Relaxed structures: Pbcn Mo2C(101) on Pnma MoO3(100)

2 cells of Mo2C(101) on 6 of MoO3(100), with [10-1] along [010]; the film is strained by +4.9% and −3.2% in the plane and +0.0% along its normal. The learned potential PET-MAD placed the film on the substrate, for up to three pairs of terminations. DFT then relaxed up to 6 Å on each side of the interface, with the rest of the substrate held and the rest of the film rigid, and the same atoms of each slab alone.

The interface (28 C, 92 Mo and 108 O atoms), relaxed in r2SCAN+rVV10:
228
Lattice="7.3737 0 0 0 11.7044 0 0 0 46.08" pbc="T T F"
O 0.919 0.112 6.951
O 4.606 0.112 6.951
O 0.919 4.014 6.951
O 4.606 4.014 6.951
O 0.919 7.915 6.951
O 4.606 7.915 6.951
Mo 0.919 0.282 8.607
Mo 4.606 0.282 8.607
Mo 0.919 4.184 8.607
Mo 4.606 4.184 8.607
Mo 0.919 8.085 8.607
Mo 4.606 8.085 8.607
O 0.918 2.015 8.824
O 4.605 2.015 8.824
O 0.918 5.917 8.824
O 4.605 5.917 8.824
O 0.918 9.818 8.824
O 4.605 9.818 8.824
O 2.762 3.886 9.149
O 6.449 3.886 9.149
O 2.762 7.787 9.149
O 6.449 7.787 9.149
O 2.762 11.689 9.149
O 6.449 11.689 9.149
O 0.917 0.001 10.985
O 4.604 0.001 10.985
O 0.917 3.903 10.985
O 4.604 3.903 10.985
O 0.917 7.804 10.985
O 4.604 7.804 10.985
O 2.76 1.88 11.285
O 6.447 1.88 11.285
O 2.76 5.781 11.285
O 6.447 5.781 11.285
O 2.76 9.682 11.285
O 6.447 9.682 11.285
Mo 2.764 3.609 11.513
Mo 6.451 3.609 11.513
Mo 2.764 7.511 11.513
Mo 6.451 7.511 11.513
Mo 2.764 11.412 11.513
Mo 6.451 11.412 11.513
O 2.765 3.767 13.178
O 6.452 3.767 13.178
O 2.765 7.669 13.178
O 6.452 7.669 13.178
O 2.765 11.57 13.178
O 6.452 11.57 13.178
O 0.922 1.817 13.773
O 4.609 1.817 13.773
O 0.922 5.718 13.773
O 4.609 5.718 13.773
O 0.922 9.62 13.773
O 4.609 9.62 13.773
Mo 0.922 1.651 15.439
Mo 4.609 1.651 15.439
Mo 0.922 5.553 15.439
Mo 4.609 5.553 15.439
Mo 0.922 9.454 15.439
Mo 4.609 9.454 15.439
O 0.922 3.819 15.661
O 4.609 3.819 15.661
O 0.922 7.721 15.661
O 4.609 7.721 15.661
O 0.922 11.622 15.661
O 4.609 11.622 15.661
O 2.765 1.95 15.969
O 6.452 1.95 15.969
O 2.765 5.852 15.969
O 6.452 5.852 15.969
O 2.765 9.753 15.969
O 6.452 9.753 15.969
O 0.922 1.951 17.79
O 4.609 1.951 17.79
O 0.922 5.852 17.79
O 4.609 5.852 17.79
O 0.922 9.754 17.79
O 4.609 9.754 17.79
O 2.765 0.082 18.098
O 6.452 0.082 18.098
O 2.765 3.984 18.098
O 6.452 3.984 18.098
O 2.765 7.885 18.098
O 6.452 7.885 18.098
Mo 2.765 2.25 18.32
Mo 6.452 2.25 18.32
Mo 2.765 6.152 18.32
Mo 6.452 6.152 18.32
Mo 2.765 10.053 18.32
Mo 6.452 10.053 18.32
O 2.765 2.085 19.986
O 6.452 2.085 19.986
O 2.765 5.986 19.986
O 6.452 5.986 19.986
O 2.765 9.888 19.986
O 6.452 9.888 19.986
O 0.922 0.134 20.581
O 4.609 0.134 20.581
O 0.922 4.035 20.581
O 4.609 4.035 20.581
O 0.922 7.937 20.581
O 4.609 7.937 20.581
Mo 0.907 0.071 22.248
Mo 4.656 0.085 22.246
Mo 0.895 3.958 22.229
Mo 4.615 3.986 22.223
Mo 0.944 7.879 22.241
Mo 4.588 7.911 22.25
O 0.958 2.107 22.478
O 4.591 2.119 22.49
O 0.858 6.035 22.49
O 4.658 6.044 22.503
O 0.962 9.935 22.51
O 4.608 9.935 22.475
O 6.474 0.171 22.778
O 2.764 4.069 22.806
O 2.75 7.965 22.805
O 6.429 4.024 22.94
O 6.483 8.137 23.027
O 2.791 0.092 23.077
O 0.871 4.044 24.683
O 6.399 6.187 24.701
O 4.794 0.128 24.803
O 0.853 0.26 24.842
Mo 2.761 3.99 24.827
O 2.795 5.894 24.809
O 4.471 8.224 24.843
O 2.807 2.104 24.863
O 4.632 4.022 24.946
Mo 6.41 4.417 24.983
Mo 2.769 0.292 25.076
Mo 6.418 8.032 25.132
O 1.075 8 25.34
Mo 6.464 0.219 25.564
Mo 2.91 7.563 25.569
O 6.763 9.959 25.764
O 6.698 2.194 25.861
O 2.544 10.187 26.073
O 2.28 3.889 26.765
O 6.145 7.575 26.847
O 6.575 4.866 26.927
O 3.202 0.655 26.984
Mo 0.424 3.336 26.976
O 3.4 6.383 27.054
Mo 0.983 9.34 27.185
O 6.179 0.282 27.405
Mo 3.021 10.665 28.086
Mo 3.204 4.76 28.326
Mo 3.124 7.813 28.345
C 4.539 9.329 28.329
C 4.579 3.305 28.385
C 0.91 1.937 28.458
Mo 3.033 1.901 28.509
C 0.987 7.765 28.452
Mo 6.184 7.938 28.753
Mo 6.197 2.011 28.882
Mo 6.094 4.676 28.871
Mo 6.174 10.547 28.89
Mo 1.066 3.517 29.902
Mo 1.073 9.383 29.914
Mo 1.132 0.563 30.036
Mo 1.115 6.448 30.024
C 2.679 4.936 30.247
C 6.353 6.375 30.17
C 2.649 10.758 30.213
C 6.331 0.46 30.251
Mo 4.128 0.524 30.478
Mo 4.252 6.407 30.486
Mo 4.18 9.323 30.483
Mo 4.199 3.472 30.573
Mo 6.478 1.946 31.731
Mo 6.528 4.908 31.689
Mo 6.531 10.712 31.677
Mo 6.508 7.771 31.773
C 4.327 1.929 31.994
C 0.63 3.419 31.959
C 4.342 7.805 31.974
C 0.65 9.251 31.986
Mo 2.153 1.953 32.24
Mo 2.166 7.802 32.24
Mo 2.17 4.851 32.273
Mo 2.178 10.693 32.274
Mo 4.485 3.442 33.442
Mo 4.485 9.294 33.442
Mo 4.499 0.493 33.486
Mo 4.499 6.345 33.486
C 2.343 0.499 33.73
C 6.033 4.875 33.731
C 2.343 6.352 33.73
C 6.033 10.727 33.731
Mo 0.188 0.505 33.969
Mo 0.2 3.448 34.023
Mo 0.188 6.357 33.969
Mo 0.2 9.3 34.023
Mo 2.49 1.914 35.238
Mo 2.487 4.839 35.153
Mo 2.49 7.766 35.238
Mo 2.487 10.691 35.153
C 0.343 1.947 35.498
C 4.007 3.393 35.474
C 0.343 7.799 35.498
C 4.007 9.245 35.474
Mo 5.582 1.96 35.7
Mo 5.582 7.812 35.7
Mo 5.517 4.856 35.759
Mo 5.517 10.708 35.759
Mo 0.554 0.481 37.01
Mo 0.611 3.428 37.016
Mo 0.554 6.333 37.01
Mo 0.611 9.28 37.016
C 5.712 0.497 37.191
C 5.712 6.349 37.191
Mo 3.538 0.483 37.343
C 2.074 4.896 37.311
Mo 3.538 6.335 37.343
C 2.074 10.748 37.311
Mo 3.579 3.445 37.494
Mo 3.579 9.297 37.494
Mo 6.017 4.645 38.395
Mo 6.017 10.497 38.395
Mo 5.632 1.906 38.612
Mo 5.632 7.759 38.612
Mo 1.432 1.897 38.912
C 3.554 1.855 38.907
Mo 1.432 7.749 38.912
C 3.554 7.707 38.907
C 7.279 3.21 39.1
C 7.279 9.062 39.1

The strained slab of Pbcn Mo2C(101) alone (28 C and 56 Mo atoms), relaxed in r2SCAN+rVV10:
84
Lattice="7.3737 0 0 0 11.7044 0 0 0 25.6" pbc="T T F"
Mo 0.759 3.742 7.002
Mo 0.759 9.594 7.002
C 0.809 1.837 7.733
C 4.504 3.18 7.699
C 0.809 7.689 7.733
C 4.504 9.032 7.699
Mo 3.01 4.644 7.775
Mo 3.009 10.495 7.775
Mo 3 1.747 7.947
Mo 3 7.599 7.947
Mo 6.093 1.891 8.297
Mo 6.092 7.744 8.297
Mo 6.017 4.505 8.395
Mo 6.017 10.357 8.395
Mo 1.021 0.373 9.288
Mo 1.022 6.225 9.289
Mo 1.03 3.266 9.421
Mo 1.029 9.118 9.421
C 6.256 0.324 9.654
C 2.574 4.733 9.734
C 6.256 6.176 9.654
C 2.574 10.585 9.734
Mo 4.084 0.36 9.906
Mo 4.084 6.212 9.906
Mo 4.088 3.26 9.98
Mo 4.089 9.112 9.98
Mo 6.418 4.703 11.128
Mo 6.418 10.555 11.128
Mo 6.367 1.766 11.17
Mo 6.367 7.618 11.17
C 4.221 1.757 11.438
C 4.221 7.609 11.438
C 0.518 3.222 11.47
C 0.518 9.075 11.47
Mo 2.063 1.757 11.71
Mo 2.046 4.673 11.745
Mo 2.063 7.609 11.71
Mo 2.046 10.526 11.745
Mo 4.391 0.32 12.946
Mo 4.376 3.269 12.901
Mo 4.391 6.172 12.946
Mo 4.376 9.121 12.901
C 2.234 0.327 13.19
C 5.924 4.702 13.19
C 2.234 6.179 13.19
C 5.924 10.554 13.19
Mo 0.08 0.332 13.429
Mo 0.08 6.184 13.429
Mo 0.091 3.275 13.483
Mo 0.091 9.127 13.483
Mo 2.378 4.666 14.613
Mo 2.378 10.518 14.613
Mo 2.381 1.741 14.698
Mo 2.381 7.593 14.698
C 3.898 3.22 14.934
C 3.898 9.072 14.934
C 0.234 1.774 14.958
C 0.234 7.626 14.958
Mo 5.474 1.787 15.16
Mo 5.409 4.683 15.218
Mo 5.474 7.639 15.16
Mo 5.409 10.535 15.218
Mo 0.446 0.308 16.47
Mo 0.503 3.255 16.476
Mo 0.446 6.16 16.47
Mo 0.503 9.107 16.476
C 5.603 0.324 16.651
C 5.603 6.176 16.651
Mo 3.429 0.31 16.803
C 1.965 4.723 16.771
Mo 3.429 6.162 16.803
C 1.965 10.575 16.771
Mo 3.471 3.272 16.954
Mo 3.471 9.124 16.954
Mo 5.909 4.472 17.854
Mo 5.909 10.324 17.854
Mo 5.523 1.733 18.071
Mo 5.523 7.586 18.071
Mo 1.323 1.724 18.372
C 3.446 1.682 18.367
C 3.446 7.534 18.367
Mo 1.323 7.576 18.372
C 7.17 3.037 18.56
C 7.17 8.889 18.56

The interface (28 C, 92 Mo and 108 O atoms), relaxed in r2SCAN+rVV10:
228
Lattice="7.3737 0 0 0 11.7044 0 0 0 46.08" pbc="T T F"
O 0.919 0.112 6.923
O 4.606 0.112 6.923
O 0.919 4.014 6.923
O 4.606 4.014 6.923
O 0.919 7.915 6.923
O 4.606 7.915 6.923
Mo 0.919 0.282 8.58
Mo 4.606 0.282 8.58
Mo 0.919 4.184 8.58
Mo 4.606 4.184 8.58
Mo 0.919 8.085 8.58
Mo 4.606 8.085 8.58
O 0.918 2.015 8.796
O 4.605 2.015 8.796
O 0.918 5.917 8.796
O 4.605 5.917 8.796
O 0.918 9.818 8.796
O 4.605 9.818 8.796
O 2.762 3.886 9.121
O 6.449 3.886 9.121
O 2.762 7.787 9.121
O 6.449 7.787 9.121
O 2.762 11.689 9.121
O 6.449 11.689 9.121
O 0.917 0.001 10.958
O 4.604 0.001 10.958
O 0.917 3.903 10.958
O 4.604 3.903 10.958
O 0.917 7.804 10.958
O 4.604 7.804 10.958
O 2.76 1.88 11.257
O 6.447 1.88 11.257
O 2.76 5.781 11.257
O 6.447 5.781 11.257
O 2.76 9.682 11.257
O 6.447 9.682 11.257
Mo 2.764 3.609 11.485
Mo 6.451 3.609 11.485
Mo 2.764 7.511 11.485
Mo 6.451 7.511 11.485
Mo 2.764 11.412 11.485
Mo 6.451 11.412 11.485
O 2.765 3.767 13.15
O 6.452 3.767 13.15
O 2.765 7.669 13.15
O 6.452 7.669 13.15
O 2.765 11.57 13.15
O 6.452 11.57 13.15
O 0.922 1.817 13.745
O 4.609 1.817 13.745
O 0.922 5.718 13.745
O 4.609 5.718 13.745
O 0.922 9.62 13.745
O 4.609 9.62 13.745
Mo 0.922 1.651 15.411
Mo 4.609 1.651 15.411
Mo 0.922 5.553 15.411
Mo 4.609 5.553 15.411
Mo 0.922 9.454 15.411
Mo 4.609 9.454 15.411
O 0.922 3.819 15.633
O 4.609 3.819 15.633
O 0.922 7.721 15.633
O 4.609 7.721 15.633
O 0.922 11.622 15.633
O 4.609 11.622 15.633
O 2.765 1.95 15.941
O 6.452 1.95 15.941
O 2.765 5.852 15.941
O 6.452 5.852 15.941
O 2.765 9.753 15.941
O 6.452 9.753 15.941
O 0.922 1.951 17.762
O 4.609 1.951 17.762
O 0.922 5.852 17.762
O 4.609 5.852 17.762
O 0.922 9.754 17.762
O 4.609 9.754 17.762
O 2.765 0.082 18.07
O 6.452 0.082 18.07
O 2.765 3.984 18.07
O 6.452 3.984 18.07
O 2.765 7.885 18.07
O 6.452 7.885 18.07
Mo 2.765 2.25 18.292
Mo 6.452 2.25 18.292
Mo 2.765 6.152 18.292
Mo 6.452 6.152 18.292
Mo 2.765 10.053 18.292
Mo 6.452 10.053 18.292
O 2.765 2.085 19.958
O 6.452 2.085 19.958
O 2.765 5.986 19.958
O 6.452 5.986 19.958
O 2.765 9.888 19.958
O 6.452 9.888 19.958
O 0.922 0.134 20.553
O 4.609 0.134 20.553
O 0.922 4.035 20.553
O 4.609 4.035 20.553
O 0.922 7.937 20.553
O 4.609 7.937 20.553
Mo 0.879 0.267 22.208
Mo 4.607 0.253 22.203
Mo 0.907 4.129 22.216
Mo 4.636 4.125 22.231
Mo 0.929 8.04 22.21
Mo 4.624 8.037 22.215
O 0.929 2.085 22.446
O 4.639 5.921 22.416
O 0.91 9.831 22.446
O 4.61 9.835 22.45
O 4.583 2.074 22.45
O 0.91 5.927 22.45
O 2.749 0.144 22.802
O 6.419 0.132 22.819
O 2.765 7.82 22.836
O 6.483 3.971 22.942
O 6.477 7.826 22.852
O 2.741 4.048 22.998
O 0.846 0.11 24.486
O 4.605 7.738 24.5
O 4.631 4.066 24.647
O 4.621 0.063 24.674
O 0.99 7.735 24.708
O 2.736 9.826 24.653
O 6.467 9.767 24.813
Mo 2.724 0.038 24.859
O 2.744 2.002 24.944
O 0.917 4.034 25.043
Mo 6.458 7.725 25.048
Mo 2.815 8.052 25.015
Mo 2.782 3.802 25.073
Mo 6.458 11.552 25.085
O 6.423 2.048 25.24
O 6.432 5.898 25.248
Mo 6.413 3.84 25.287
O 2.868 5.88 26.037
O 2.384 11.527 26.646
O 3.212 8.518 26.7
O 6.354 8.091 26.772
O 3.212 3.589 26.943
O 6.534 11.462 26.866
O 6.189 3.882 27.197
Mo 3.201 5.424 27.944
C 4.598 1.068 28.348
Mo 3.229 11.269 28.285
C 4.574 6.77 28.383
C 0.955 2.354 28.492
Mo 2.983 2.395 28.46
Mo 2.974 8.223 28.549
C 0.976 8.228 28.573
Mo 6.3 2.267 28.734
Mo 5.992 5.252 28.748
Mo 6.272 8.005 28.743
Mo 5.953 11.214 28.791
Mo 1.035 0.765 29.899
Mo 1.013 6.591 29.851
Mo 1.065 3.754 30.042
C 2.594 5.204 30.047
Mo 1.012 9.615 30.064
C 6.255 9.594 30.121
C 6.272 3.744 30.153
C 2.616 11.062 30.199
Mo 4.086 3.772 30.398
Mo 4.15 0.832 30.532
Mo 4.089 6.635 30.474
Mo 4.147 9.611 30.469
Mo 6.469 5.254 31.601
Mo 6.45 11.11 31.612
Mo 6.438 2.319 31.692
Mo 6.446 8.187 31.736
C 0.606 0.849 31.902
C 4.295 2.359 31.933
C 0.615 6.695 31.884
C 4.294 8.164 31.937
Mo 2.123 2.333 32.189
Mo 2.173 5.277 32.195
Mo 2.123 8.171 32.191
Mo 2.164 11.138 32.244
Mo 4.439 0.827 33.378
Mo 4.453 3.776 33.423
Mo 4.439 6.679 33.378
Mo 4.453 9.628 33.423
C 2.296 3.769 33.667
C 5.986 5.246 33.667
C 2.296 9.622 33.667
C 5.986 11.098 33.667
Mo 0.142 3.764 33.906
Mo 0.142 9.616 33.906
Mo 0.153 0.821 33.96
Mo 0.153 6.673 33.96
Mo 2.441 5.273 35.124
Mo 2.441 11.126 35.124
Mo 2.458 2.335 35.155
Mo 2.458 8.188 35.155
C 3.962 0.86 35.44
C 0.296 2.33 35.386
C 3.962 6.713 35.44
C 0.296 8.182 35.386
Mo 5.531 2.297 35.656
Mo 5.493 5.269 35.694
Mo 5.531 8.149 35.656
Mo 5.493 11.121 35.694
Mo 0.426 0.864 36.875
Mo 0.475 3.745 36.923
Mo 0.426 6.716 36.875
Mo 0.475 9.597 36.923
C 5.669 3.749 37.14
C 5.669 9.601 37.14
C 1.996 5.253 37.172
C 1.996 11.105 37.172
Mo 3.531 3.767 37.361
Mo 3.531 9.619 37.361
Mo 3.575 0.797 37.491
Mo 3.575 6.65 37.491
Mo 6.014 5.378 38.387
Mo 6.014 11.23 38.387
Mo 5.709 2.242 38.54
Mo 5.709 8.094 38.54
Mo 1.54 2.39 38.927
C 3.616 2.368 38.891
Mo 1.54 8.242 38.927
C 3.616 8.221 38.891
Mo 1.292 5.232 39.027
Mo 1.292 11.084 39.027
C 7.342 0.994 39.145
C 7.342 6.846 39.145

The strained slab of Pbcn Mo2C(101) alone (28 C and 56 Mo atoms), relaxed in r2SCAN+rVV10:
84
Lattice="7.3737 0 0 0 11.7044 0 0 0 24" pbc="T T F"
C 4.606 1.066 6.494
C 4.606 6.918 6.494
Mo 3.346 5.231 6.642
Mo 3.346 11.083 6.642
C 0.878 2.423 6.72
C 0.878 8.275 6.72
Mo 2.96 2.373 6.787
Mo 2.96 8.225 6.787
Mo 6.228 2.332 7.076
Mo 6.228 8.184 7.076
Mo 5.954 5.483 7.323
Mo 5.954 11.335 7.323
Mo 1.029 0.85 8.191
Mo 1.029 6.702 8.191
Mo 1.033 3.819 8.289
Mo 1.033 9.671 8.289
C 6.279 3.783 8.508
C 2.58 5.286 8.473
C 6.279 9.635 8.508
C 2.58 11.138 8.473
Mo 4.105 0.925 8.751
Mo 4.114 3.808 8.761
Mo 4.105 6.778 8.751
Mo 4.114 9.66 8.761
Mo 6.394 2.353 10.005
Mo 6.48 5.292 9.961
Mo 6.394 8.205 10.005
Mo 6.48 11.145 9.961
C 0.59 0.917 10.222
C 0.59 6.769 10.222
C 4.254 2.381 10.274
C 4.254 8.233 10.274
Mo 2.093 2.376 10.53
Mo 2.123 5.322 10.54
Mo 2.093 8.228 10.53
Mo 2.123 11.174 10.54
Mo 4.403 0.875 11.712
Mo 4.403 6.727 11.712
Mo 4.418 3.825 11.757
Mo 4.418 9.677 11.757
C 2.261 3.818 12
C 5.951 5.295 12.001
C 2.261 9.67 12
C 5.951 11.147 12.001
Mo 0.107 3.812 12.239
Mo 0.107 9.664 12.239
Mo 0.118 0.87 12.293
Mo 0.118 6.722 12.293
Mo 2.423 2.384 13.489
Mo 2.406 5.322 13.457
Mo 2.423 8.236 13.489
Mo 2.406 11.174 13.457
C 0.26 2.378 13.72
C 0.26 8.23 13.72
C 3.927 0.909 13.773
C 3.927 6.761 13.773
Mo 5.496 2.346 13.989
Mo 5.457 5.317 14.027
Mo 5.496 8.198 13.989
Mo 5.457 11.17 14.027
Mo 0.391 0.913 15.208
Mo 0.391 6.765 15.208
Mo 0.44 3.794 15.256
Mo 0.44 9.646 15.256
C 5.633 3.797 15.473
C 1.961 5.301 15.506
C 5.633 9.65 15.473
C 1.961 11.153 15.506
Mo 3.496 3.815 15.694
Mo 3.496 9.668 15.694
Mo 3.54 0.846 15.824
Mo 3.54 6.698 15.824
Mo 5.978 5.427 16.72
Mo 5.978 11.279 16.72
Mo 5.674 2.29 16.873
Mo 5.674 8.143 16.873
C 3.581 2.417 17.225
C 3.581 8.269 17.225
Mo 1.505 2.438 17.261
Mo 1.505 8.29 17.261
Mo 1.256 5.28 17.361
Mo 1.256 11.132 17.361
C 7.307 1.043 17.479
C 7.307 6.895 17.479

The interface (28 C, 92 Mo and 108 O atoms), relaxed in r2SCAN+rVV10:
228
Lattice="7.3737 0 0 0 11.7044 0 0 0 46.08" pbc="T T F"
O 0.919 0.112 6.61
O 4.606 0.112 6.61
O 0.919 4.014 6.61
O 4.606 4.014 6.61
O 0.919 7.915 6.61
O 4.606 7.915 6.61
Mo 0.919 0.282 8.267
Mo 4.606 0.282 8.267
Mo 0.919 4.184 8.267
Mo 4.606 4.184 8.267
Mo 0.919 8.085 8.267
Mo 4.606 8.085 8.267
O 0.918 2.015 8.483
O 4.605 2.015 8.483
O 0.918 5.917 8.483
O 4.605 5.917 8.483
O 0.918 9.818 8.483
O 4.605 9.818 8.483
O 2.762 3.886 8.808
O 6.449 3.886 8.808
O 2.762 7.787 8.808
O 6.449 7.787 8.808
O 2.762 11.689 8.808
O 6.449 11.689 8.808
O 0.917 0.001 10.645
O 4.604 0.001 10.645
O 0.917 3.903 10.645
O 4.604 3.903 10.645
O 0.917 7.804 10.645
O 4.604 7.804 10.645
O 2.76 1.88 10.944
O 6.447 1.88 10.944
O 2.76 5.781 10.944
O 6.447 5.781 10.944
O 2.76 9.682 10.944
O 6.447 9.682 10.944
Mo 2.764 3.609 11.172
Mo 6.451 3.609 11.172
Mo 2.764 7.511 11.172
Mo 6.451 7.511 11.172
Mo 2.764 11.412 11.172
Mo 6.451 11.412 11.172
O 2.765 3.767 12.837
O 6.452 3.767 12.837
O 2.765 7.669 12.837
O 6.452 7.669 12.837
O 2.765 11.57 12.837
O 6.452 11.57 12.837
O 0.922 1.817 13.432
O 4.609 1.817 13.432
O 0.922 5.718 13.432
O 4.609 5.718 13.432
O 0.922 9.62 13.432
O 4.609 9.62 13.432
Mo 0.922 1.651 15.098
Mo 4.609 1.651 15.098
Mo 0.922 5.553 15.098
Mo 4.609 5.553 15.098
Mo 0.922 9.454 15.098
Mo 4.609 9.454 15.098
O 0.922 3.819 15.32
O 4.609 3.819 15.32
O 0.922 7.721 15.32
O 4.609 7.721 15.32
O 0.922 11.622 15.32
O 4.609 11.622 15.32
O 2.765 1.95 15.628
O 6.452 1.95 15.628
O 2.765 5.852 15.628
O 6.452 5.852 15.628
O 2.765 9.753 15.628
O 6.452 9.753 15.628
O 0.922 1.951 17.449
O 4.609 1.951 17.449
O 0.922 5.852 17.449
O 4.609 5.852 17.449
O 0.922 9.754 17.449
O 4.609 9.754 17.449
O 2.765 0.082 17.757
O 6.452 0.082 17.757
O 2.765 3.984 17.757
O 6.452 3.984 17.757
O 2.765 7.885 17.757
O 6.452 7.885 17.757
Mo 2.765 2.25 17.979
Mo 6.452 2.25 17.979
Mo 2.765 6.152 17.979
Mo 6.452 6.152 17.979
Mo 2.765 10.053 17.979
Mo 6.452 10.053 17.979
O 2.765 2.085 19.645
O 6.452 2.085 19.645
O 2.765 5.986 19.645
O 6.452 5.986 19.645
O 2.765 9.888 19.645
O 6.452 9.888 19.645
O 0.922 0.134 20.24
O 4.609 0.134 20.24
O 0.922 4.035 20.24
O 4.609 4.035 20.24
O 0.922 7.937 20.24
O 4.609 7.937 20.24
Mo 0.917 0.227 21.907
Mo 4.624 0.224 21.907
Mo 0.917 4.13 21.907
Mo 4.589 4.125 21.905
Mo 0.929 8.066 21.89
Mo 4.621 8.055 21.888
O 0.924 2.029 22.127
O 4.601 2.03 22.128
O 0.917 5.926 22.124
O 4.609 5.928 22.139
O 0.929 9.891 22.128
O 4.62 9.884 22.136
O 2.786 7.931 22.479
O 6.453 7.939 22.506
O 2.773 0.096 22.64
O 6.457 0.116 22.628
O 2.757 3.93 22.571
O 6.431 3.943 22.567
O 0.94 7.87 24.118
O 0.912 3.92 24.304
O 4.627 7.894 24.297
O 0.95 0.182 24.423
O 4.602 0.192 24.423
O 4.556 3.882 24.396
O 2.776 5.903 24.444
O 6.429 5.899 24.578
Mo 2.761 7.765 24.591
Mo 6.485 7.834 24.629
O 2.758 9.787 24.68
Mo 6.425 4.096 24.773
O 6.473 9.848 24.78
Mo 2.772 11.543 24.758
Mo 2.717 4.096 24.855
Mo 6.462 11.646 24.865
O 6.487 2.054 25.22
O 2.654 2.29 25.713
O 2.626 7.625 26.398
O 6.857 7.688 26.381
O 6.452 4.07 26.566
O 2.552 4.64 26.616
O 2.867 11.604 26.636
O 6.471 0.15 26.657
Mo 6.465 2.128 27.222
Mo 2.641 1.765 27.632
C 4.636 2.177 28.015
C 0.998 9.438 28.102
Mo 2.525 8.07 28.208
C 4.626 8.057 28.173
Mo 6.661 8.164 28.192
C 0.854 2.693 28.281
Mo 2.327 10.886 28.437
Mo 2.144 4.6 28.492
Mo 4.465 3.748 29.389
Mo 4.536 9.684 29.437
C 2.368 6.525 29.505
Mo 4.733 0.865 29.591
Mo 0.45 0.996 29.633
C 6.021 5.144 29.595
Mo 4.56 6.638 29.601
C 2.583 0.849 29.706
C 6.203 11.166 29.717
Mo 0.14 3.753 29.936
Mo 0.209 6.571 29.95
Mo 0.238 9.742 30.039
Mo 2.615 2.23 31.202
Mo 2.613 5.196 31.154
Mo 2.63 8.02 31.205
Mo 2.633 11.036 31.159
C 0.442 2.177 31.344
C 4.118 3.706 31.414
C 0.469 8.079 31.401
C 4.107 9.532 31.434
Mo 5.65 2.25 31.698
Mo 5.69 8.086 31.67
Mo 5.64 5.141 31.751
Mo 5.636 10.964 31.788
Mo 0.591 3.741 32.843
Mo 0.585 0.818 32.928
Mo 0.623 9.585 32.875
Mo 0.582 6.66 32.951
C 5.807 0.809 33.183
C 2.123 5.185 33.184
C 5.807 6.662 33.183
C 2.123 11.037 33.184
Mo 3.653 0.815 33.422
Mo 3.653 6.667 33.422
Mo 3.664 3.758 33.476
Mo 3.664 9.61 33.476
Mo 5.971 5.155 34.623
Mo 5.971 11.008 34.623
Mo 5.947 2.262 34.656
Mo 5.947 8.114 34.656
C 3.792 2.25 34.915
C 0.128 3.717 34.901
C 3.792 8.102 34.915
C 0.128 9.569 34.901
Mo 1.646 2.249 35.209
Mo 1.637 5.16 35.236
Mo 1.646 8.101 35.209
Mo 1.637 11.012 35.236
Mo 3.936 3.747 36.377
Mo 3.936 9.599 36.377
Mo 3.946 0.88 36.473
Mo 3.946 6.732 36.473
C 5.459 5.229 36.621
C 5.459 11.081 36.621
C 1.764 0.8 36.715
C 1.764 6.652 36.715
Mo 6.953 3.708 36.919
Mo 6.953 9.561 36.919
Mo 7.004 0.839 37.064
Mo 7.004 6.691 37.064
Mo 2.027 5.055 38.038
Mo 2.027 10.907 38.038
Mo 1.926 2.366 38.057
Mo 1.926 8.218 38.057
Mo 5.021 2.202 38.498
Mo 5.021 8.054 38.498
C 7.214 2.259 38.616
C 3.531 3.673 38.6
Mo 5.001 5.153 38.577
C 7.214 8.111 38.616
C 3.531 9.525 38.6
Mo 5.001 11.005 38.577
Mo 7.304 4.123 39.333
Mo 7.304 9.975 39.333

The strained slab of Pbcn Mo2C(101) alone (28 C and 56 Mo atoms), relaxed in r2SCAN+rVV10:
84
Lattice="7.3737 0 0 0 11.7044 0 0 0 25.6" pbc="T T F"
C 0.913 3.722 7.05
C 0.913 9.574 7.05
C 4.537 2.41 7.251
Mo 6.65 2.488 7.321
C 4.537 8.262 7.251
Mo 6.65 8.34 7.321
Mo 2.481 2.427 7.526
Mo 2.481 8.28 7.526
Mo 2.106 5.236 7.73
Mo 2.106 11.088 7.729
Mo 4.51 4.004 8.658
Mo 4.51 9.857 8.658
Mo 4.545 1.01 8.786
C 6.029 5.42 8.829
Mo 4.545 6.862 8.786
C 6.029 11.272 8.829
C 2.365 1.053 8.947
C 2.365 6.905 8.947
Mo 0.168 0.969 9.134
Mo 0.117 3.962 9.087
Mo 0.168 6.821 9.134
Mo 0.117 9.814 9.087
Mo 2.516 2.482 10.434
Mo 2.599 5.411 10.372
Mo 2.516 8.335 10.434
Mo 2.599 11.263 10.372
C 0.365 2.469 10.626
C 0.365 8.321 10.626
C 4.078 3.926 10.662
C 4.078 9.778 10.662
Mo 5.613 2.465 10.915
Mo 5.613 8.317 10.915
Mo 5.606 5.369 10.974
Mo 5.606 11.221 10.974
Mo 0.552 3.986 12.093
Mo 0.552 9.838 12.093
Mo 0.529 1.048 12.187
Mo 0.529 6.9 12.187
C 5.763 1.04 12.412
C 2.08 5.416 12.412
C 5.763 6.893 12.412
C 2.08 11.268 12.412
Mo 3.609 1.046 12.651
Mo 3.62 3.989 12.705
Mo 3.609 6.898 12.651
Mo 3.62 9.841 12.705
Mo 5.904 2.493 13.884
Mo 5.927 5.386 13.851
Mo 5.904 8.345 13.884
Mo 5.927 11.239 13.851
C 3.748 2.481 14.144
C 0.084 3.948 14.13
C 3.748 8.333 14.144
C 0.084 9.8 14.13
Mo 1.602 2.48 14.438
Mo 1.602 8.332 14.438
Mo 1.593 5.391 14.464
Mo 1.593 11.243 14.464
Mo 3.893 3.978 15.605
Mo 3.893 9.83 15.605
Mo 3.903 1.111 15.701
Mo 3.903 6.963 15.701
C 5.415 5.46 15.85
C 5.415 11.312 15.85
C 1.72 1.031 15.943
C 1.72 6.883 15.943
Mo 6.91 3.939 16.148
Mo 6.91 9.792 16.148
Mo 6.96 1.07 16.293
Mo 6.96 6.922 16.293
Mo 1.882 2.597 17.286
Mo 1.984 5.286 17.267
Mo 1.882 8.449 17.286
Mo 1.984 11.138 17.267
Mo 4.977 2.433 17.727
Mo 4.977 8.285 17.727
C 7.171 2.49 17.845
C 3.488 3.904 17.828
Mo 4.958 5.384 17.806
C 7.171 8.342 17.845
C 3.488 9.756 17.828
Mo 4.958 11.236 17.806
Mo 7.261 4.354 18.561
Mo 7.261 10.206 18.561
